Relaxed surfaces of CsBrK8 (P3m1)

Miller indices refer to the conventional cell with roughly a = 4.7 Å, c = 34.5 Å. A slab's termination, or an adsorbate's site, needn't be the most stable one. Unless it was free, the lattice is the bulk crystal's, which may come from another functional.

A (0001) slab (1 Br, 1 Cs and 8 K atoms), relaxed in r2SCAN+rVV10 with the first 6 atoms held:
10
Lattice="4.7806 0 0 -2.3903 4.1401 0 0 0 47.4057" pbc="T T F"
K 2.39 1.38 12.367
K 0 2.76 16.288
K 2.39 1.38 20.121
K 0 2.76 23.947
K 2.39 1.38 27.759
K 0 2.76 31.571
Cs 0 0 8.163
Br 0 2.76 10.486
K 2.39 1.38 35.388
K 0 2.76 39.186

A (0001) slab (1 Br, 1 Cs and 8 K atoms), relaxed in r2SCAN+rVV10 with the first 6 atoms held:
10
Lattice="4.7806 0 0 -2.3903 4.1401 0 0 0 47.785" pbc="T T F"
K 0 2.76 15.849
K 2.39 1.38 19.661
K 0 2.76 23.473
K 2.39 1.38 27.299
K 0 2.76 31.118
Cs 0 0 35.418
K 0 2.76 8.232
K 2.39 1.38 12.032
Br 0 2.76 37.766
K 2.39 1.38 39.612

A (10-10) slab (3 Br, 3 Cs and 24 K atoms), relaxed in r2SCAN+rVV10 with the first 10 atoms held:
30
Lattice="4.7806 0 0 0 35.3253 0 0 0 27.4204" pbc="T T F"
Cs 2.39 0.084 12.33
Br 0 2.395 13.71
K 0 8.182 13.71
K 0 15.841 13.71
K 0 23.465 13.71
K 0 31.11 13.71
K 2.39 4.261 15.09
K 2.39 12.015 15.09
K 2.39 19.653 15.09
K 2.39 27.291 15.09
Cs 0 0.422 7.888
K 2.39 31.323 9.547
Br 2.39 2.39 9.619
K 2.39 15.875 9.676
K 2.39 23.556 9.691
K 2.39 8.243 9.768
K 0 4.209 10.939
K 0 12.055 11.033
K 0 19.686 11.006
K 0 27.382 11.001
Cs 0 0.208 16.728
K 2.39 31.074 17.724
K 2.39 8.327 17.761
K 2.39 15.854 17.764
K 2.39 23.463 17.775
Br 2.39 2.562 17.886
K 0 4.506 18.913
K 0 19.65 19.128
K 0 27.279 19.09
K 0 12.084 19.155

A (10-11) slab (3 Br, 3 Cs and 24 K atoms), relaxed in r2SCAN+rVV10 with the first 12 atoms held:
30
Lattice="4.7806 0 0 2.3903 35.5671 0 0 0 28.7388" pbc="T T F"
K 2.39 3.429 12.325
K 4.781 15.091 12.302
K 2.39 11.13 13.227
K 4.781 22.663 13.189
Cs 2.39 34.687 13.209
K 2.39 18.716 14.116
K 4.781 30.256 14.079
Br 2.39 1.254 14.849
K 2.39 26.302 15.005
K 2.39 7.002 15.522
K 4.781 2.947 16.437
K 2.39 14.609 16.414
K 2.39 15.496 8.334
Cs 2.39 0.038 8.847
K 4.781 11.518 9.217
K 2.39 23.207 9.217
K 4.781 19.199 10.044
K 2.39 30.987 9.964
Br 4.781 1.766 10.814
K 4.781 26.878 10.952
K 4.781 7.519 11.478
K 2.39 22.196 17.23
K 4.781 10.724 17.281
Cs 4.781 34.322 17.608
K 4.781 18.26 18.134
K 2.39 29.763 18.054
Br 4.781 0.969 19.027
K 4.781 25.844 18.981
K 4.781 6.766 19.544
K 2.39 2.815 20.238

A (01-11) slab (3 Br, 3 Cs and 24 K atoms), relaxed in r2SCAN+rVV10 with the first 12 atoms held:
30
Lattice="4.7806 0 0 -2.3903 35.5671 0 0 0 28.7539" pbc="T T F"
K 0 16.376 12.302
K 2.39 27.909 12.34
Cs 2.39 0.565 12.765
K 0 8.769 13.194
K 2.39 20.322 13.229
Br 0 3.021 13.867
K 2.39 12.737 14.118
K 2.39 32.023 14.637
K 2.39 5.036 15.021
K 2.39 24.43 15.527
K 2.39 16.858 16.414
K 0 28.391 16.452
Cs 0 0.368 8.324
K 2.39 15.971 8.323
K 0 19.913 9.207
K 2.39 8.37 9.265
Br 2.39 2.536 9.804
K 0 12.306 10.075
K 0 31.713 10.492
K 0 4.497 10.9
K 0 23.974 11.417
Cs 0 1.194 17.115
K 2.39 9.376 17.195
K 0 20.78 17.341
Br 2.39 3.666 17.996
K 0 13.263 18.161
K 0 32.438 18.634
K 0 5.72 18.783
K 0 24.838 19.557
K 2.39 28.801 20.386

A (01-12) slab (3 Br, 3 Cs and 24 K atoms), relaxed in r2SCAN+rVV10 with the first 11 atoms held:
30
Lattice="4.7806 0 0 0 36.2828 0 0 0 30.1431" pbc="T T F"
K 2.39 8.281 13.423
Cs 0 0.082 13.927
K 0 12.328 13.891
K 0 24.106 13.966
K 2.39 28.145 14.436
Br 2.39 2.646 14.743
K 0 4.779 15.661
K 0 16.683 15.705
K 2.39 20.709 16.179
K 2.39 32.494 16.252
K 0 9.226 17.453
K 2.39 30.881 8.336
Cs 2.39 35.71 9.488
K 2.39 23.276 10.054
K 0 27.346 10.435
Br 0 1.797 10.753
K 2.39 3.81 11.7
K 2.39 15.753 11.782
K 0 19.802 12.195
K 0 31.703 12.222
K 2.39 13.239 17.843
K 2.39 25.047 17.932
Cs 2.39 1.063 18.099
K 0 29.077 18.376
Br 0 3.584 18.734
K 2.39 5.697 19.512
K 2.39 17.56 19.684
K 0 21.607 20.088
K 2.39 9.97 21.396
K 0 14.018 21.717

A (10-12) slab (3 Br, 3 Cs and 24 K atoms), relaxed in r2SCAN+rVV10 with the first 10 atoms held:
30
Lattice="4.7806 0 0 0 36.2828 0 0 0 28.0824" pbc="T T F"
Cs 2.39 35.42 12.221
K 0 30.919 12.583
K 2.39 15.108 13.13
K 2.39 26.886 13.055
K 0 11.068 13.6
Br 0 1.072 14.092
K 2.39 22.531 14.87
K 0 18.504 15.343
K 0 6.706 15.413
K 2.39 2.574 15.861
Cs 0 0.478 7.976
K 2.39 32.05 8.585
K 0 27.872 9.092
K 0 15.965 9.238
K 2.39 11.89 9.655
Br 2.39 2.005 10.111
K 0 23.513 10.829
K 2.39 19.432 11.366
K 2.39 7.659 11.459
K 0 3.465 11.815
K 2.39 29.995 16.482
Cs 0 34.554 16.558
K 0 25.98 17.035
K 0 14.224 17.086
K 2.39 10.245 17.58
Br 2.39 0.319 18.209
K 0 21.683 18.823
K 2.39 17.648 19.257
K 2.39 6.022 19.38
K 0 2.01 19.625

A (01-13) slab (3 Br, 3 Cs and 24 K atoms), relaxed in r2SCAN+rVV10 with the first 13 atoms held:
30
Lattice="4.7806 0 0 -2.3903 37.4452 0 0 0 27.9214" pbc="T T F"
K 0 6.803 11.889
K 2.39 10.877 11.92
K 0 31.18 12.096
K 2.39 15.402 13.255
K 0 19.456 13.292
Cs 0 36.151 13.273
Br 0 1.344 13.809
K 2.39 3.562 14.492
K 0 23.968 14.631
K 2.39 28.035 14.664
K 2.39 8.176 15.795
K 0 12.25 15.826
K 2.39 32.553 16.002
K 2.39 30.01 8.298
Cs 2.391 34.955 8.974
K 2.39 18.192 9.45
K 0 14.111 9.475
Br 2.391 0.035 9.931
K 0 2.146 10.645
K 2.39 22.633 10.743
K 0 26.731 10.771
K 0 16.717 17.126
K 2.39 20.786 17.186
Cs -0.002 0.131 17.316
Br 2.39 2.705 17.674
K -0.001 4.895 18.228
K 0 29.324 18.449
K 2.39 25.254 18.468
K 0 9.356 19.636
K 2.39 13.442 19.586

A (01-15) slab (3 Br, 3 Cs and 24 K atoms), relaxed in r2SCAN+rVV10 with the first 10 atoms held:
30
Lattice="4.7806 0 0 -2.3903 40.9439 0 0 0 24.8507" pbc="T T F"
K 2.39 27.035 11.762
K 0 18.351 12.052
K 2.39 31.725 12.213
K 2.39 9.669 12.341
Cs 2.39 36.83 12.42
Br 0 39.521 12.443
K 0 23.036 12.506
K 0 0.886 12.689
K 2.39 14.365 12.788
K 0 5.664 13.089
K 0 25.102 8.235
Cs 0.001 34.817 8.43
K 2.39 16.385 8.527
K 0 29.726 8.642
K 0 7.683 8.813
K 2.39 21.024 8.943
Br 2.392 37.48 8.883
K 0 12.322 9.241
K 0.001 39.7 9.18
K 2.39 3.565 9.512
K 0 29.094 15.331
K 2.39 20.377 15.61
K 0 33.87 15.821
K 0 11.655 15.88
Br 0 0.691 15.98
K 2.39 25.047 16.018
K 2.39 2.943 16.111
Cs 0 39.035 16.114
K 0 16.329 16.312
K 2.39 7.595 16.625

A (10-13) slab (3 Br, 3 Cs and 24 K atoms), relaxed in r2SCAN+rVV10 with the first 15 atoms held:
30
Lattice="4.7806 0 0 2.3903 37.4452 0 0 0 28.3052" pbc="T T F"
K 2.39 23.457 12.131
K 4.781 27.518 12.096
Cs 2.39 32.032 12.22
K 4.781 3.141 12.302
K 4.781 36.43 12.304
K 4.781 14.878 13.503
K 2.39 18.932 13.466
Br 4.781 33.754 14.288
K 4.781 10.367 14.843
K 2.39 6.299 14.876
K 4.781 22.084 16.037
K 2.39 26.144 16.002
Cs 4.781 30.658 16.126
K 2.39 1.768 16.208
K 2.39 35.057 16.209
Cs 4.779 33.861 8.176
K 4.78 24.847 8.297
K 2.39 29.08 8.268
K 4.781 20.307 9.568
K 2.39 16.175 9.663
Br 2.389 35.136 10.462
K 4.781 7.57 11.046
K 2.39 11.696 10.953
K 4.781 17.631 17.308
K 2.39 13.56 17.38
Br 2.389 32.414 18.11
K 2.39 9.102 18.688
K 4.781 5.026 18.756
K 4.78 33.86 19.77
K 4.781 0.522 20.036

A (10-14) slab (3 Br, 3 Cs and 24 K atoms), relaxed in r2SCAN+rVV10 with the first 18 atoms held:
30
Lattice="4.7806 0 0 0 39.0145 0 0 0 29.0966" pbc="T T F"
K 2.39 21.781 11.939
K 0 25.825 12.31
K 0 13.108 12.445
K 2.39 17.146 12.814
Cs 2.39 30.304 12.886
K 2.39 4.435 12.952
K 0 8.485 13.326
K 0 34.672 13.409
K 2.39 38.807 13.824
Br 0 31.81 15.116
K 0 20.024 15.687
K 2.39 24.068 16.059
K 2.39 11.351 16.194
K 0 15.388 16.563
Cs 0 28.546 16.634
K 0 2.678 16.7
K 2.39 6.728 17.075
K 2.39 32.915 17.158
K 0 23.592 8.281
K 2.39 27.837 8.646
K 2.39 14.771 8.764
Cs 0 32.666 9.038
K 0 18.91 9.079
K 0 6.015 9.26
K 2.39 10.156 9.59
K 0 1.454 10.168
Br 2.39 33.558 11.485
K 0 36.923 17.722
Br 2.39 30.155 18.84
K 0 31.656 20.448

A (10-17) slab (4 Br, 4 Cs and 32 K atoms), relaxed in r2SCAN+rVV10 with the first 16 atoms held:
40
Lattice="4.7806 0 0 2.3903 45.6922 0 0 0 29.1413" pbc="T T F"
Br 4.781 41.416 12.341
K 4.781 2.824 12.81
K 2.39 22.518 12.902
Cs 4.781 37.879 13.009
K 4.781 7.538 13.108
K 2.39 27.226 13.194
K 2.39 11.372 14.468
K 4.781 31.054 14.55
K 2.39 41.984 14.592
K 2.39 16.069 14.751
Br 2.39 38.79 15.541
K 2.39 0.198 16.011
K 4.781 19.892 16.103
Cs 2.39 35.253 16.21
K 2.39 4.912 16.309
K 4.781 24.6 16.395
K 4.778 1.457 8.425
K 2.39 21.177 8.506
Br 2.386 44.113 9.326
K 2.389 5.37 9.634
K 4.781 25.099 9.733
Cs 2.392 40.731 9.717
K 2.39 10.048 9.964
K 4.781 29.753 10.045
K 4.781 13.956 11.221
K 2.39 33.713 11.25
K 4.777 44.607 11.419
K 4.781 18.587 11.588
K 4.781 8.829 17.628
K 2.39 28.664 17.635
K 4.781 39.138 17.815
K 4.781 13.505 17.983
Br 4.781 36.029 18.601
K 2.39 43.306 19.105
K 2.39 17.427 19.264
K 4.781 2.326 19.507
K 2.39 22.142 19.614
Cs 4.781 32.713 19.753
K 2.39 6.233 20.722
K 4.781 26.272 20.756
